Relaxed surfaces of AuPdBi3 (Pm)

Miller indices refer to the conventional cell with roughly a = 7.8 Å, b = 8.4 Å, c = 7.8 Å, beta = 96.0°. A slab's termination, or an adsorbate's site, needn't be the most stable one. Unless it was free, the lattice is the bulk crystal's, which may come from another functional.

A (001) slab (8 Au, 24 Bi and 8 Pd atoms), relaxed in r2SCAN with the first 15 atoms held:
40
Lattice="7.8205 0 0 0 8.6185 0 0 0 27.6472" pbc="T T F"
Au 7.619 0 10.842
Au 3.805 2.165 11.986
Au 3.805 6.453 11.986
Bi 6.662 2.283 12.265
Bi 6.662 6.335 12.265
Bi 1.929 4.309 12.503
Bi 2.043 0 12.693
Bi 3.878 2.109 14.954
Bi 3.878 6.509 14.954
Bi 7.068 0 15.17
Bi 6.954 4.309 15.335
Au 2.041 4.309 15.41
Pd 2.058 0 15.504
Pd 6.007 2.068 16.848
Pd 6.007 6.55 16.848
Bi 4.508 2.052 7.222
Bi 4.508 6.567 7.222
Bi 7.77 0 7.49
Bi 7.715 4.309 7.634
Au 2.826 4.309 7.833
Pd 2.747 0 7.928
Pd 6.632 2.075 9.048
Pd 6.632 6.543 9.048
Bi 1.646 2.115 9.532
Bi 1.646 6.503 9.532
Bi 4.785 0 9.929
Bi 4.899 4.309 10.037
Pd 7.691 4.309 10.565
Bi 1.003 2.136 17.287
Bi 1.003 6.482 17.287
Bi 4.131 0 17.671
Bi 4.228 4.309 17.804
Pd 7.058 4.309 18.317
Au 7.06 0 18.624
Au 3.068 2.186 19.603
Au 3.068 6.433 19.603
Bi 5.932 2.294 19.907
Bi 5.932 6.324 19.907
Bi 1.238 4.309 20.228
Bi 1.472 0 20.343

A (001) slab (8 Au, 24 Bi and 8 Pd atoms), relaxed in r2SCAN with the first 20 atoms held:
40
Lattice="7.8205 0 0 0 8.6185 0 0 0 27.6472" pbc="T T F"
Bi 4.508 2.052 5.972
Bi 4.508 6.567 5.972
Bi 7.77 0 6.24
Bi 7.715 4.309 6.384
Au 2.826 4.309 6.583
Pd 2.747 0 6.678
Pd 6.632 2.075 7.798
Pd 6.632 6.543 7.798
Bi 1.646 2.115 8.282
Bi 1.646 6.503 8.282
Bi 4.785 0 8.679
Bi 4.899 4.309 8.787
Pd 7.691 4.309 9.315
Au 7.619 0 9.592
Au 3.805 2.165 10.736
Au 3.805 6.453 10.736
Bi 6.662 2.283 11.015
Bi 6.662 6.335 11.015
Bi 1.929 4.309 11.253
Bi 2.043 0 11.443
Bi 3.786 2.116 13.696
Bi 3.786 6.503 13.696
Bi 6.961 0 13.932
Bi 6.814 4.309 14.048
Au 1.891 4.309 14.101
Pd 1.965 0 14.22
Pd 5.872 2.059 15.642
Pd 5.872 6.56 15.642
Bi 0.876 2.143 16.014
Bi 0.876 6.476 16.014
Bi 3.995 0 16.419
Bi 4.099 4.309 16.537
Pd 6.944 4.309 17.053
Au 6.949 0 17.387
Au 2.943 2.195 18.345
Au 2.943 6.423 18.345
Bi 5.808 2.304 18.651
Bi 5.808 6.314 18.651
Bi 1.109 4.309 18.972
Bi 1.363 0 19.091

A (001) slab with H added as an adsorbate (8 Au, 24 Bi, 1 H and 8 Pd atoms), relaxed in r2SCAN with the first 20 atoms held:
41
Lattice="7.8205 0 0 0 8.6185 0 0 0 27.6472" pbc="T T F"
Bi 1.472 0 6.054
Bi 1.238 4.309 6.169
Bi 5.932 2.294 6.491
Bi 5.932 6.324 6.491
Au 3.068 2.186 6.795
Au 3.068 6.433 6.795
Au 7.06 0 7.773
Pd 7.058 4.309 8.081
Bi 4.228 4.309 8.593
Bi 4.131 0 8.726
Bi 1.003 2.136 9.11
Bi 1.003 6.482 9.11
Pd 6.007 2.068 9.549
Pd 6.007 6.55 9.549
Pd 2.058 0 10.893
Au 2.041 4.309 10.987
Bi 6.954 4.309 11.062
Bi 7.068 0 11.227
Bi 3.878 2.109 11.443
Bi 3.878 6.509 11.443
Bi 2.083 0 13.7
Bi 1.997 4.309 13.916
Bi 6.769 2.271 14.075
Bi 6.769 6.348 14.075
Au 3.915 2.155 14.348
Au 3.915 6.464 14.348
Au 7.657 0 15.61
Pd 7.717 4.309 15.794
Bi 4.912 4.309 16.327
Bi 4.743 0 16.506
Bi 1.672 2.138 16.815
Bi 1.672 6.481 16.815
Pd 6.631 2.103 17.305
Pd 6.631 6.516 17.305
Pd 2.73 0 18.523
Au 2.812 4.309 18.519
Bi 7.707 4.309 18.746
Bi 7.698 0 18.919
Bi 4.524 2.104 19.168
Bi 4.524 6.515 19.168
H 1.919 0 19.942

A (001) slab with H added as an adsorbate (8 Au, 24 Bi, 1 H and 8 Pd atoms), relaxed in r2SCAN with the first 20 atoms held:
41
Lattice="7.8205 0 0 0 8.6185 0 0 0 27.6472" pbc="T T F"
Bi 1.472 0 6.054
Bi 1.238 4.309 6.169
Bi 5.932 2.294 6.491
Bi 5.932 6.324 6.491
Au 3.068 2.186 6.795
Au 3.068 6.433 6.795
Au 7.06 0 7.773
Pd 7.058 4.309 8.081
Bi 4.228 4.309 8.593
Bi 4.131 0 8.726
Bi 1.003 2.136 9.11
Bi 1.003 6.482 9.11
Pd 6.007 2.068 9.549
Pd 6.007 6.55 9.549
Pd 2.058 0 10.893
Au 2.041 4.309 10.987
Bi 6.954 4.309 11.062
Bi 7.068 0 11.227
Bi 3.878 2.109 11.443
Bi 3.878 6.509 11.443
Bi 2.133 8.617 13.706
Bi 1.93 4.307 13.905
Bi 6.766 2.278 14.122
Bi 6.766 6.337 14.122
Au 3.897 2.195 14.353
Au 3.896 6.419 14.353
Au 7.729 8.616 15.59
Pd 7.75 4.308 15.918
Bi 4.88 4.307 16.243
Bi 4.832 8.616 16.442
Bi 1.717 2.114 16.794
Bi 1.717 6.5 16.796
Pd 6.687 2.032 17.338
Pd 6.687 6.583 17.339
Pd 2.741 8.616 18.419
Au 3.04 4.307 18.513
Bi 7.413 4.308 18.81
Bi 7.799 8.616 18.949
Bi 4.567 1.956 19.186
Bi 4.567 6.659 19.186
H 1.602 4.307 19.46

A (001) slab with CO added as an adsorbate (8 Au, 24 Bi, 1 C, 1 O and 8 Pd atoms), relaxed in r2SCAN with the first 20 atoms held:
42
Lattice="7.8205 0 0 0 8.6185 0 0 0 27.6472" pbc="T T F"
Bi 1.472 0 6.054
Bi 1.238 4.309 6.169
Bi 5.932 2.294 6.491
Bi 5.932 6.324 6.491
Au 3.068 2.186 6.795
Au 3.068 6.433 6.795
Au 7.06 0 7.773
Pd 7.058 4.309 8.081
Bi 4.228 4.309 8.593
Bi 4.131 0 8.726
Bi 1.003 2.136 9.11
Bi 1.003 6.482 9.11
Pd 6.007 2.068 9.549
Pd 6.007 6.55 9.549
Pd 2.058 0 10.893
Au 2.041 4.309 10.987
Bi 6.954 4.309 11.062
Bi 7.068 0 11.227
Bi 3.878 2.109 11.443
Bi 3.878 6.509 11.443
Bi 2.06 0 13.692
Bi 1.992 4.309 13.925
Bi 6.732 2.281 14.061
Bi 6.732 6.338 14.061
Au 3.881 2.127 14.369
Au 3.881 6.491 14.369
Au 7.625 0 15.552
Pd 7.724 4.309 15.779
Bi 4.898 4.309 16.268
Bi 4.671 0 16.648
Bi 1.658 2.067 16.871
Bi 1.658 6.552 16.871
Pd 6.612 2.091 17.234
Pd 6.612 6.527 17.234
Au 2.804 4.309 18.488
Bi 7.685 4.309 18.702
Bi 7.664 0 18.818
Pd 2.813 0 18.856
Bi 4.644 2.234 19.201
Bi 4.644 6.384 19.201
C 2.441 0 20.753
O 2.342 0 21.892

A (001) slab with CO added as an adsorbate (8 Au, 24 Bi, 1 C, 1 O and 8 Pd atoms), relaxed in r2SCAN with the first 20 atoms held:
42
Lattice="7.8205 0 0 0 8.6185 0 0 0 27.6472" pbc="T T F"
Bi 4.508 2.052 5.972
Bi 4.508 6.567 5.972
Bi 7.77 0 6.24
Bi 7.715 4.309 6.384
Au 2.826 4.309 6.583
Pd 2.747 0 6.678
Pd 6.632 2.075 7.798
Pd 6.632 6.543 7.798
Bi 1.646 2.115 8.282
Bi 1.646 6.503 8.282
Bi 4.785 0 8.679
Bi 4.899 4.309 8.787
Pd 7.691 4.309 9.315
Au 7.619 0 9.592
Au 3.805 2.165 10.736
Au 3.805 6.453 10.736
Bi 6.662 2.283 11.015
Bi 6.662 6.335 11.015
Bi 1.929 4.309 11.253
Bi 2.043 0 11.443
Bi 3.886 2.105 13.704
Bi 3.882 6.506 13.705
Bi 7.048 8.612 13.946
Au 1.997 4.303 14.117
Bi 6.912 4.305 14.059
Pd 2.055 8.617 14.228
Pd 5.964 2.054 15.66
Pd 5.962 6.554 15.657
Bi 0.972 2.146 16.037
Bi 0.974 6.464 16.042
Bi 4.071 8.613 16.408
Bi 4.182 4.302 16.545
Pd 7.021 4.304 17.07
Au 7.046 8.613 17.394
Au 3.036 2.181 18.367
Au 3.055 6.431 18.354
Bi 5.894 2.29 18.669
Bi 5.911 6.315 18.68
Bi 1.207 4.316 18.963
Bi 1.448 8.608 19.117
C 0.683 2.083 22.054
O 1.523 2.253 22.788

A (001) slab (8 Au, 24 Bi and 8 Pd atoms), relaxed in r2SCAN with the first 20 atoms held:
40
Lattice="7.8205 0 0 0 8.6185 0 0 0 27.6472" pbc="T T F"
Bi 1.472 0 6.054
Bi 1.238 4.309 6.169
Bi 5.932 2.294 6.491
Bi 5.932 6.324 6.491
Au 3.068 2.186 6.795
Au 3.068 6.433 6.795
Au 7.06 0 7.773
Pd 7.058 4.309 8.081
Bi 4.228 4.309 8.593
Bi 4.131 0 8.726
Bi 1.003 2.136 9.11
Bi 1.003 6.482 9.11
Pd 6.007 2.068 9.549
Pd 6.007 6.55 9.549
Pd 2.058 0 10.893
Au 2.041 4.309 10.987
Bi 6.954 4.309 11.062
Bi 7.068 0 11.227
Bi 3.878 2.109 11.443
Bi 3.878 6.509 11.443
Bi 2.064 0 13.709
Bi 1.944 4.309 13.907
Bi 6.707 2.275 14.108
Bi 6.707 6.344 14.108
Au 3.854 2.18 14.358
Au 3.854 6.438 14.358
Au 7.656 0 15.593
Pd 7.695 4.309 15.826
Bi 4.905 4.309 16.346
Bi 4.797 0 16.461
Bi 1.668 2.117 16.832
Bi 1.668 6.501 16.832
Pd 6.646 2.076 17.336
Pd 6.646 6.542 17.336
Pd 2.747 0 18.447
Au 2.836 4.309 18.555
Bi 7.73 4.309 18.757
Bi 7.776 0 18.905
Bi 4.521 2.05 19.162
Bi 4.521 6.569 19.162
